Relaxed structures: R-3m NaErS2(10-14) on P42/mnm SnO2(100)

3 cells of NaErS2(10-14) on 6 of SnO2(100), with [20-2-1] along [01-2]; the film is strained by +1.5% and −3.6% in the plane and +0.7% along its normal. The learned potential PET-MAD placed the film on the substrate, for up to three pairs of terminations. DFT then relaxed up to 6 Å on each side of the interface, with the rest of the substrate held and the rest of the film rigid, and the same atoms of each slab alone.

The interface (21 Er, 21 Na, 96 O, 42 S and 48 Sn atoms), relaxed in r2SCAN+rVV10:
228
Lattice="6.4097 4.7519 0 -6.4097 9.5039 0 0 0 51.2" pbc="T T F"
O -0.001 1.725 6.528
O -3.206 6.477 6.528
O -0.001 6.477 6.528
O 3.204 6.477 6.528
O -3.206 11.229 6.528
O -0.001 11.229 6.528
Sn 1.601 2.321 7.562
Sn -1.603 7.073 7.562
Sn 1.601 7.073 7.562
Sn 4.806 7.073 7.562
Sn -1.603 11.825 7.562
Sn 1.601 11.825 7.562
O 0 3.425 8.421
O 3.205 3.425 8.421
O -3.205 8.177 8.421
O 0 8.177 8.421
O 3.205 8.177 8.421
O 0 12.929 8.421
O -1.604 5.725 9.079
O 1.601 5.725 9.079
O 4.806 5.725 9.079
O -4.809 10.477 9.079
O -1.604 10.477 9.079
O 1.601 10.477 9.079
Sn -0.001 0.005 9.964
Sn -3.206 4.757 9.964
Sn -0.001 4.757 9.964
Sn 3.203 4.757 9.964
Sn -3.206 9.509 9.964
Sn -0.001 9.509 9.964
O -1.604 3.822 10.871
O 1.601 3.822 10.871
O 4.806 3.822 10.871
O -4.809 8.574 10.871
O -1.604 8.574 10.871
O 1.601 8.574 10.871
O 0 1.451 11.423
O -3.205 6.203 11.423
O 0 6.203 11.423
O 3.205 6.203 11.423
O -3.205 10.955 11.423
O 0 10.955 11.423
Sn -1.602 2.376 12.336
Sn 1.602 2.376 12.336
Sn -4.807 7.128 12.336
Sn -1.602 7.128 12.336
Sn 1.602 7.128 12.336
Sn -1.602 11.88 12.336
O 0 3.3 13.259
O 3.205 3.3 13.259
O -3.205 8.052 13.259
O 0 8.052 13.259
O 3.205 8.052 13.259
O 0 12.803 13.259
O -1.602 5.676 13.788
O 1.602 5.676 13.788
O 4.807 5.676 13.788
O -4.807 10.427 13.788
O -1.602 10.427 13.788
O 1.602 10.427 13.788
Sn 0 0 14.712
Sn -3.205 4.752 14.712
Sn 0 4.752 14.712
Sn 3.205 4.752 14.712
Sn -3.205 9.504 14.712
Sn 0 9.504 14.712
O -1.602 3.828 15.635
O 1.602 3.828 15.635
O 4.807 3.828 15.635
O -4.807 8.58 15.635
O -1.602 8.58 15.635
O 1.602 8.58 15.635
O 0 1.452 16.164
O -3.205 6.204 16.164
O 0 6.204 16.164
O 3.205 6.204 16.164
O -3.205 10.956 16.164
O 0 10.956 16.164
Sn -1.602 2.376 17.088
Sn 1.602 2.376 17.088
Sn -4.807 7.128 17.088
Sn -1.602 7.128 17.088
Sn 1.602 7.128 17.088
Sn -1.602 11.88 17.088
O 0 3.3 18.011
O 3.205 3.3 18.011
O -3.205 8.052 18.011
O 0 8.052 18.011
O 3.205 8.052 18.011
O 0 12.803 18.011
O -1.602 5.676 18.54
O 1.602 5.676 18.54
O 4.807 5.676 18.54
O -4.807 10.427 18.54
O -1.602 10.427 18.54
O 1.602 10.427 18.54
Sn 0 0 19.464
Sn -3.205 4.752 19.464
Sn 0 4.752 19.464
Sn 3.205 4.752 19.464
Sn -3.205 9.504 19.464
Sn 0 9.504 19.464
O -1.596 3.796 20.348
O -4.79 8.548 20.332
O 1.601 3.835 20.357
O 4.794 3.837 20.386
O -1.603 8.583 20.4
O 1.595 8.577 20.399
O 3.165 6.19 20.935
O -0.044 10.936 20.9
O -3.196 10.986 20.902
O 0.017 1.397 20.98
O -3.127 6.168 20.954
O -0.008 6.181 20.992
Sn 1.613 11.81 21.737
Sn 1.644 2.451 21.814
Sn 4.777 7.112 21.799
Sn 1.579 7.121 21.922
Sn -1.558 7.2 21.91
Sn -1.62 11.89 21.864
O 0.049 12.855 22.558
O -0.012 3.335 22.655
O -3.25 8.059 22.712
O 3.193 8.125 22.68
O 3.223 3.395 22.806
O 0.035 8.15 22.857
O 1.567 10.525 23.296
O -4.699 10.565 23.267
O 4.745 5.847 23.404
O -1.657 10.55 23.424
O -1.558 5.806 23.46
O 1.62 5.777 23.506
Sn 0.034 0.088 23.858
Sn -3.181 4.757 24.119
Sn -0.01 4.604 24.202
Sn -3.215 9.37 24.225
Sn -0.044 9.643 24.445
Sn 3.249 4.612 24.528
O 5.165 3.877 25.012
O -1.679 3.736 25.082
O -1.649 8.532 25.103
O -4.964 8.992 25.189
O 1.476 3.865 25.252
O 1.778 9.287 25.439
S -0.585 10.855 26.729
Er -0.049 13.538 27.02
S 3.646 4.814 27.104
Er 4.19 7.446 27.238
Na -1.225 7.966 27.369
S 0.331 1.932 27.456
Na 0.962 4.799 27.545
S -1.856 5.282 27.621
S 1.531 7.57 27.644
Er 1.889 10.2 27.573
Na -3.337 11.156 27.573
S -3.943 8.119 27.666
S -0.257 13.487 29.907
S 4.115 7.236 30.043
Er 0.251 1.897 30.19
S 1.894 10.327 30.247
Na 3.488 4.401 30.27
Er -1.851 5.129 30.294
Na 1.36 7.457 30.341
Er -4.046 8.251 30.266
S 0.758 4.574 30.377
S -1.401 7.799 30.402
Na -0.806 10.653 30.369
S -3.522 10.943 30.356
S 0.249 1.959 32.989
S -1.887 5.127 32.989
S -4.024 8.295 32.989
Er 0.746 4.62 33.081
Na 3.952 6.995 33.08
Er -1.391 7.788 33.081
Na 1.816 10.163 33.08
Er -3.527 10.956 33.081
Na -0.321 13.33 33.08
S 3.383 4.109 33.172
S 1.246 7.277 33.172
S -0.891 10.445 33.172
S 0.733 4.694 35.797
S -1.404 7.862 35.797
S -3.54 11.03 35.797
Na 0.163 1.809 35.888
Er 3.366 4.186 35.889
Na -1.974 4.977 35.888
Er 1.229 7.354 35.889
Na -4.11 8.145 35.888
Er -0.907 10.522 35.889
S 3.866 6.844 35.98
S 1.73 10.012 35.98
S -0.407 13.18 35.98
S 3.353 4.26 38.606
S 1.216 7.428 38.606
S -0.92 10.596 38.606
Na 0.646 4.544 38.697
Er 3.85 6.921 38.698
Na -1.49 7.712 38.697
Er 1.713 10.089 38.698
Na -3.627 10.88 38.697
Er -0.423 13.257 38.698
S 0.077 1.658 38.789
S -2.06 4.826 38.789
S -4.196 7.994 38.789
S 3.872 6.944 41.456
S 1.735 10.112 41.456
S -0.401 13.28 41.456
Er 0.08 1.7 41.557
Na 3.316 4.099 41.564
S 0.601 4.4 41.563
Er -2.056 4.868 41.557
Na 1.18 7.267 41.564
S -1.536 7.568 41.563
Er -4.193 8.036 41.557
Na -0.957 10.435 41.564
S -3.673 10.736 41.563
Er 0.701 4.497 44.218
Er -1.436 7.666 44.218
Er -3.572 10.834 44.218
S 0.173 1.797 44.297
S -1.963 4.965 44.297
S -4.1 8.133 44.297
Na 3.811 6.794 44.38
Na 1.674 9.962 44.38
Na -0.462 13.13 44.38
S 3.243 3.939 44.531
S 1.107 7.107 44.531
S -1.03 10.275 44.531

The strained slab of R-3m NaErS2(10-14) alone (21 Er, 21 Na and 42 S atoms), relaxed in r2SCAN+rVV10:
84
Lattice="6.4097 4.7519 0 -6.4097 9.5039 0 0 0 30.72" pbc="T T F"
S 3.58 4.528 6.784
S 1.443 7.696 6.785
S -0.693 10.864 6.784
Na 0.847 4.832 6.892
Na -1.29 8 6.892
Na -3.427 11.168 6.892
S 0.193 1.881 7.007
S -1.943 5.049 7.007
S -4.08 8.217 7.007
Er 3.964 7.118 7.106
Er 1.828 10.286 7.106
Er -0.309 13.454 7.106
Er 0.289 1.98 9.724
Na 3.46 4.327 9.703
Er -1.847 5.148 9.724
S 4.061 7.214 9.712
Na 1.323 7.495 9.705
Er -3.984 8.316 9.724
S 1.925 10.382 9.712
Na -0.813 10.663 9.703
S -0.212 13.55 9.711
S 0.75 4.635 9.827
S -1.387 7.803 9.827
S -3.524 10.97 9.827
S 0.28 2.01 12.458
Er 0.777 4.671 12.55
S -1.856 5.178 12.458
Na 3.983 7.046 12.549
Er -1.36 7.839 12.55
S -3.993 8.346 12.458
Na 1.847 10.214 12.549
Er -3.496 11.007 12.55
Na -0.29 13.382 12.549
S 3.413 4.16 12.641
S 1.277 7.328 12.641
S -0.86 10.496 12.641
S 0.764 4.745 15.266
S -1.373 7.913 15.266
S -3.51 11.081 15.266
Na 0.194 1.86 15.357
Er 3.397 4.237 15.358
Na -1.943 5.028 15.357
S 3.897 6.895 15.45
Er 1.26 7.405 15.358
Na -4.079 8.196 15.357
S 1.76 10.063 15.45
Er -0.876 10.573 15.358
S -0.376 13.231 15.45
S 3.384 4.311 18.075
S 1.247 7.479 18.075
S -0.889 10.647 18.075
Na 0.677 4.595 18.166
Er 3.881 6.972 18.167
Na -1.459 7.763 18.166
Er 1.744 10.14 18.167
Na -3.596 10.931 18.166
Er -0.393 13.308 18.167
S 0.108 1.709 18.258
S -2.029 4.877 18.258
S -4.166 8.045 18.258
S 3.903 6.995 20.925
S 1.766 10.163 20.925
S -0.37 13.331 20.925
Er 0.111 1.751 21.026
Na 3.347 4.15 21.033
S 0.631 4.451 21.032
Er -2.026 4.919 21.026
Na 1.21 7.318 21.033
S -1.505 7.619 21.032
Er -4.162 8.087 21.026
Na -0.926 10.486 21.033
S -3.642 10.787 21.032
Er 0.732 4.549 23.687
Er -1.405 7.717 23.687
Er -3.541 10.885 23.687
S 0.204 1.848 23.766
S -1.932 5.016 23.766
Na 3.842 6.846 23.849
S -4.069 8.184 23.766
Na 1.705 10.014 23.849
Na -0.431 13.182 23.849
S 3.274 3.99 24
S 1.137 7.158 24
S -0.999 10.326 24
